Relaxed structures: P-6m2 TaN(10-10) on I41/amd MoB(001)

9 cells of TaN(10-10) on 8 of MoB(001), with [1-210] along [1-10]; the film is strained by +1.9% and +0.2% in the plane and −0.2% along its normal. The learned potential PET-MAD placed the film on the substrate, for up to three pairs of terminations. DFT then relaxed up to 6 Å on each side of the interface, with the rest of the substrate held and the rest of the film rigid, and the same atoms of each slab alone.

The interface (48 B, 48 Mo, 45 N and 45 Ta atoms), relaxed in r2SCAN+rVV10:
186
Lattice="6.2301 6.2301 0 -6.2301 6.2301 0 0 0 38.4" pbc="T T F"
B -1.557 3.119 7.432
B 1.558 3.119 7.432
B -4.672 6.234 7.432
B -1.557 6.234 7.432
B 1.558 6.234 7.432
B 4.673 6.234 7.432
B -1.557 9.349 7.432
B 1.558 9.349 7.432
Mo 0 1.559 7.761
Mo -3.115 4.674 7.761
Mo 0 4.674 7.761
Mo 3.115 4.674 7.761
Mo -3.115 7.789 7.761
Mo 0 7.789 7.761
Mo 3.115 7.789 7.761
Mo 0 10.904 7.761
Mo -1.558 3.115 9.662
Mo 1.557 3.115 9.662
Mo -4.673 6.23 9.662
Mo -1.558 6.23 9.662
Mo 1.557 6.23 9.662
Mo 4.672 6.23 9.662
Mo -1.558 9.345 9.662
Mo 1.557 9.345 9.662
B -0.002 1.557 10.293
B -3.117 4.672 10.293
B -0.002 4.672 10.293
B 3.113 4.672 10.293
B -3.117 7.787 10.293
B -0.002 7.787 10.293
B 3.113 7.787 10.293
B -0.002 10.902 10.293
B 1.556 1.558 11.365
B -1.559 4.673 11.365
B 1.556 4.673 11.365
B 4.671 4.673 11.365
B -1.559 7.788 11.365
B 1.556 7.788 11.365
B 4.671 7.788 11.365
B 1.556 10.903 11.365
Mo -0.001 0.002 12.065
Mo -3.116 3.117 12.065
Mo -0.001 3.117 12.065
Mo 3.114 3.117 12.065
Mo -3.116 6.232 12.065
Mo -0.001 6.232 12.065
Mo 3.114 6.232 12.065
Mo -0.001 9.347 12.065
Mo -1.555 1.571 13.845
Mo -4.664 4.689 13.827
Mo 4.66 4.668 13.835
Mo 1.553 7.763 13.837
Mo 1.56 1.573 13.87
Mo -1.548 4.678 13.868
Mo 1.552 4.669 13.865
Mo -1.566 7.779 13.865
B 0.006 0.011 14.53
B -3.093 3.114 14.533
B -0.014 9.342 14.515
B 0.011 3.12 14.608
B 3.095 3.119 14.591
B -3.11 6.238 14.576
B 0 6.222 14.586
B 3.096 6.223 14.556
B 0 10.904 15.529
B 0.007 1.565 15.599
B -3.105 4.674 15.56
B 0.002 4.673 15.622
B 3.103 4.67 15.593
B -3.125 7.798 15.613
B -0.004 7.784 15.567
B 3.117 7.783 15.568
Mo 4.672 6.227 16.215
Mo 1.563 9.342 16.169
Mo -1.535 3.133 16.319
Mo -4.678 6.247 16.281
Mo -1.555 6.216 16.339
Mo 1.54 6.196 16.327
Mo -1.562 9.361 16.279
Mo 1.545 3.137 16.387
Mo -3.138 4.689 18.007
Mo -0.018 7.819 18.024
Mo 3.121 7.79 17.982
Mo 0.017 10.884 17.953
Mo -3.114 7.773 18.11
Mo -0.032 1.467 18.23
Mo 3.215 4.706 18.238
Mo -0.058 4.736 18.315
B 1.604 9.296 18.339
B 4.687 6.221 18.398
B -4.665 6.099 18.702
B -1.419 9.342 18.708
B -1.702 3.077 18.824
B -1.699 6.365 18.847
B 1.597 6.374 18.834
B 1.564 3.106 18.899
N -4.459 5.168 20.058
N -0.502 9.109 20.07
N -2.325 2.886 20.216
N -2.36 7.028 20.165
N 1.773 6.987 20.23
N -0.303 0.924 20.349
N 1.721 2.941 20.363
N -0.28 4.942 20.394
N 3.738 4.965 20.352
Ta 1.725 9.166 20.765
Ta -2.387 4.991 20.933
Ta -0.327 7.049 20.944
Ta -0.348 11.241 20.89
Ta -0.323 2.915 21.022
Ta 1.745 4.985 21.023
Ta 3.847 7.044 20.954
Ta -4.491 7.092 20.962
Ta -2.429 9.154 20.968
N -3.443 6.022 22.612
N 4.862 6.029 22.647
N -1.36 8.105 22.615
N 2.782 8.11 22.591
N 0.708 10.185 22.553
N 0.713 1.877 22.684
N 2.785 3.949 22.685
N -1.385 3.951 22.67
N 0.71 6.045 22.673
Ta -3.456 3.945 23.441
Ta 0.717 8.118 23.444
Ta -1.375 1.873 23.494
Ta 0.706 3.955 23.519
Ta -5.524 6.022 23.469
Ta -1.37 6.03 23.481
Ta 2.789 6.037 23.494
Ta -3.444 8.105 23.49
Ta -1.36 10.187 23.47
N -0.329 0.84 25.16
N -2.406 2.916 25.16
N 1.747 2.916 25.16
N -4.483 4.993 25.16
N -0.329 4.993 25.16
N 3.824 4.993 25.16
N -2.406 7.07 25.16
N 1.747 7.07 25.16
N -0.329 9.146 25.16
Ta -0.332 2.914 26.003
Ta -2.409 4.991 26.003
Ta 1.745 4.991 26.003
Ta -4.485 7.068 26.003
Ta -0.332 7.068 26.003
Ta 3.821 7.068 26.003
Ta -2.409 9.145 26.003
Ta 1.745 9.145 26.003
Ta -0.332 11.221 26.003
N 0.708 1.876 27.682
N -1.369 3.953 27.682
N 2.784 3.953 27.682
N -3.446 6.03 27.682
N 0.708 6.03 27.682
N 4.861 6.03 27.682
N -1.369 8.106 27.682
N 2.784 8.106 27.682
N 0.708 10.183 27.682
Ta -1.366 1.875 28.529
Ta -3.443 3.952 28.529
Ta 0.711 3.952 28.529
Ta -5.52 6.029 28.529
Ta -1.366 6.029 28.529
Ta 2.787 6.029 28.529
Ta -3.443 8.105 28.529
Ta 0.71 8.105 28.529
Ta -1.366 10.182 28.529
N -0.326 0.841 30.215
N -2.402 2.918 30.215
N 1.751 2.918 30.215
N -4.479 4.994 30.215
N -0.325 4.994 30.215
N 3.828 4.994 30.215
N -2.402 7.071 30.215
N 1.751 7.071 30.215
N -0.326 9.148 30.215
Ta -0.325 2.919 31.018
Ta -2.402 4.995 31.018
Ta 1.752 4.995 31.018
Ta -4.478 7.072 31.018
Ta -0.325 7.072 31.018
Ta 3.829 7.072 31.018
Ta -2.401 9.149 31.018
Ta 1.752 9.149 31.018
Ta -0.325 11.225 31.018

The strained slab of P-6m2 TaN(10-10) alone (45 N and 45 Ta atoms), relaxed in r2SCAN+rVV10:
90
Lattice="6.2301 6.2301 0 -6.2301 6.2301 0 0 0 24" pbc="T T F"
N -0.324 0.842 6.645
N -2.401 2.919 6.645
N 1.753 2.919 6.646
N -4.477 4.995 6.645
N -0.324 4.995 6.646
N 3.83 4.995 6.644
N -2.4 7.072 6.645
N 1.753 7.072 6.645
N -0.324 9.149 6.646
Ta -0.324 2.919 7.235
Ta -2.401 4.996 7.235
Ta 1.753 4.996 7.235
Ta -4.478 7.073 7.235
Ta -0.324 7.073 7.235
Ta 3.829 7.073 7.235
Ta -2.401 9.149 7.235
Ta 1.752 9.149 7.235
Ta -0.324 11.226 7.235
N 0.714 1.881 8.995
N -1.363 3.957 8.995
N 2.791 3.957 8.995
N -3.439 6.034 8.995
N 0.714 6.034 8.995
N 4.868 6.034 8.996
N -1.362 8.11 8.995
N 2.791 8.111 8.995
N 0.714 10.187 8.995
Ta -1.363 1.881 9.825
Ta -3.439 3.957 9.825
Ta 0.714 3.957 9.825
Ta -5.516 6.034 9.825
Ta -1.362 6.034 9.825
Ta 2.791 6.034 9.825
Ta -3.439 8.111 9.825
Ta 0.714 8.111 9.825
Ta -1.362 10.187 9.825
N -0.323 0.843 11.517
N -2.4 2.92 11.517
N 1.754 2.92 11.517
N -4.476 4.996 11.517
N -0.323 4.996 11.517
N 3.83 4.996 11.517
N -2.4 7.073 11.517
N 1.754 7.073 11.517
N -0.323 9.15 11.517
Ta -0.326 2.918 12.36
Ta -2.402 4.995 12.36
Ta 1.751 4.995 12.36
Ta -4.479 7.071 12.36
Ta -0.326 7.071 12.36
Ta 3.828 7.071 12.36
Ta -2.402 9.148 12.36
Ta 1.751 9.148 12.36
Ta -0.326 11.225 12.36
N 0.714 1.88 14.039
N -1.363 3.956 14.039
N 2.791 3.956 14.039
N -3.439 6.033 14.039
N 0.714 6.033 14.039
N 4.867 6.033 14.039
N -1.363 8.11 14.039
N 2.791 8.11 14.039
N 0.714 10.186 14.039
Ta -1.36 1.879 14.887
Ta -3.437 3.956 14.887
Ta 0.717 3.956 14.887
Ta -5.513 6.032 14.887
Ta -1.36 6.032 14.887
Ta 2.793 6.032 14.887
Ta -3.437 8.109 14.887
Ta 0.717 8.109 14.887
Ta -1.36 10.186 14.887
N -0.319 0.844 16.572
N -2.396 2.921 16.572
N 1.757 2.921 16.572
N -4.473 4.998 16.572
N -0.319 4.998 16.572
N 3.834 4.998 16.572
N -2.396 7.074 16.572
N 1.757 7.074 16.572
N -0.319 9.151 16.572
Ta -0.319 2.922 17.375
Ta -2.395 4.999 17.375
Ta 1.758 4.999 17.375
Ta -4.472 7.075 17.375
Ta -0.319 7.075 17.375
Ta 3.835 7.075 17.375
Ta -2.395 9.152 17.375
Ta 1.758 9.152 17.375
Ta -0.319 11.229 17.375
